Relaxed structures: Pm-3m SrTl(110) on P-3m1 BaMg2As2(0001)

4 cells of SrTl(110) on 5 of BaMg2As2(0001), with [001] along [1-100]; the film is strained by −2.1% and −4.1% in the plane and +1.9% along its normal. The learned potential PET-MAD placed the film on the substrate, for up to three pairs of terminations. DFT then relaxed up to 6 Å on each side of the interface, with the rest of the substrate held and the rest of the film rigid, and the same atoms of each slab alone.

The interface (30 As, 15 Ba, 30 Mg, 20 Sr and 20 Tl atoms), relaxed in r2SCAN+rVV10:
115
Lattice="0 7.7389 0 -11.1701 -3.8694 0 0 0 50.4" pbc="T T F"
Mg -8.941 -2.578 7.41
Mg -6.707 1.292 7.41
Mg -2.239 1.292 7.41
Mg -4.473 5.161 7.41
Mg -0.004 5.161 7.41
As -6.705 -1.29 7.987
As -8.939 2.58 7.987
As -4.471 2.58 7.987
As -0.003 2.58 7.987
As -2.237 6.449 7.987
Ba -11.168 -3.865 10.184
Ba -8.934 0.005 10.184
Ba -4.466 0.005 10.184
Ba -6.7 3.874 10.184
Ba -2.232 3.874 10.184
As -8.936 -2.58 12.29
As -6.702 1.29 12.29
As -2.234 1.29 12.29
As -4.468 5.159 12.29
As 0 5.159 12.29
Mg -6.702 -1.29 13.088
Mg -8.936 2.58 13.088
Mg -4.468 2.58 13.088
Mg 0 2.58 13.088
Mg -2.234 6.449 13.088
Mg -8.936 -2.58 14.985
Mg -6.702 1.29 14.985
Mg -2.234 1.29 14.985
Mg -4.468 5.159 14.985
Mg 0 5.159 14.985
As -6.702 -1.29 15.784
As -8.936 2.58 15.784
As -4.468 2.58 15.784
As 0 2.58 15.784
As -2.234 6.449 15.784
Ba -8.936 0 17.901
Ba -4.468 0 17.901
Ba 0 0 17.901
Ba -6.702 3.869 17.901
Ba -2.234 3.869 17.901
As -8.936 -2.58 20.019
As -6.702 1.29 20.019
As -2.234 1.29 20.019
As -4.468 5.159 20.019
As 0 5.159 20.019
Mg -6.702 -1.29 20.817
Mg -8.936 2.58 20.817
Mg -4.468 2.58 20.817
Mg 0 2.58 20.817
Mg -2.234 6.449 20.817
Mg -8.936 -2.58 22.714
Mg -6.702 1.29 22.714
Mg -2.234 1.29 22.714
Mg -4.468 5.159 22.714
Mg 0 5.159 22.714
As -6.702 -1.29 23.513
As -8.936 2.58 23.513
As -4.468 2.58 23.513
As 0 2.58 23.513
As -2.234 6.449 23.513
Ba -8.885 0.038 25.59
Ba -2.287 3.906 25.594
Ba -0.001 7.677 25.601
Ba -4.449 -0.018 25.663
Ba -6.72 3.849 25.659
As -9.056 -2.634 27.707
As -2.11 1.238 27.718
As -6.559 1.277 27.871
As -4.616 5.142 27.867
As -0.004 5.271 27.939
Mg -11.163 -1.163 28.057
Mg -6.95 -1.302 28.486
Mg -4.218 2.568 28.5
Mg -8.753 2.529 28.676
Mg -2.427 6.394 28.675
Sr -0.016 0.523 30.486
Sr -5.871 0.758 31.059
Sr -5.337 4.627 31.064
Sr -0.019 4.604 31.087
Tl -8.372 -1.532 31.279
Tl -2.842 2.341 31.31
Tl -8.435 2.899 31.569
Tl -2.768 6.771 31.562
Tl -0.026 2.478 33.75
Tl -0.025 6.746 33.755
Tl -5.592 -1.176 33.94
Tl -5.628 2.677 33.936
Sr -8.478 0.74 34.161
Sr -2.739 4.611 34.157
Sr -2.86 0.771 34.294
Sr -8.359 4.649 34.287
Tl -8.398 -1.188 37.051
Sr -5.605 0.747 37.051
Sr -0.02 0.747 37.051
Tl -8.398 2.682 37.051
Tl -2.813 2.682 37.051
Sr -5.605 4.617 37.051
Sr -0.02 4.617 37.051
Tl -2.813 6.551 37.051
Sr -8.398 0.746 39.885
Sr -2.813 0.745 39.885
Sr -8.398 4.615 39.885
Sr -2.813 4.615 39.885
Tl -5.603 -1.189 40.141
Tl -5.603 2.681 40.141
Tl -0.018 2.681 40.141
Tl -0.018 6.55 40.141
Tl -8.396 -1.191 42.71
Tl -8.396 2.679 42.71
Tl -2.811 2.679 42.71
Tl -2.811 6.548 42.71
Sr -5.604 0.743 43.015
Sr -0.019 0.743 43.015
Sr -5.604 4.613 43.015
Sr -0.019 4.613 43.015

The strained slab of Pm-3m SrTl(110) alone (20 Sr and 20 Tl atoms), relaxed in r2SCAN+rVV10:
40
Lattice="0 7.7389 0 -11.1701 -3.8694 0 0 0 25.6" pbc="T T F"
Sr -0.033 0.739 6.846
Sr -5.541 4.604 6.844
Sr -5.697 0.735 6.859
Sr -0.037 4.608 6.872
Tl -8.406 -1.305 7.123
Tl -2.831 2.563 7.126
Tl -8.409 2.776 7.134
Tl -2.83 6.647 7.137
Tl -5.622 -1.207 9.736
Tl -5.621 2.682 9.735
Tl -0.036 2.659 9.74
Tl -0.037 6.559 9.745
Sr -8.421 0.739 9.928
Sr -2.821 4.609 9.928
Sr -2.841 0.74 9.984
Sr -8.41 4.608 9.98
Tl -8.416 -1.192 12.792
Sr -5.623 0.743 12.792
Sr -0.038 0.743 12.792
Tl -8.416 2.678 12.792
Tl -2.831 2.678 12.792
Sr -5.623 4.613 12.792
Sr -0.038 4.613 12.792
Tl -2.831 6.547 12.792
Sr -8.416 0.741 15.626
Sr -2.831 0.741 15.626
Sr -8.416 4.611 15.626
Sr -2.831 4.611 15.626
Tl -5.621 -1.193 15.882
Tl -5.621 2.677 15.882
Tl -0.036 2.677 15.882
Tl -0.036 6.546 15.882
Tl -8.414 -1.195 18.451
Tl -8.414 2.675 18.451
Tl -2.829 2.675 18.451
Tl -2.829 6.544 18.451
Sr -5.622 0.739 18.756
Sr -0.037 0.739 18.756
Sr -5.622 4.609 18.756
Sr -0.037 4.609 18.756
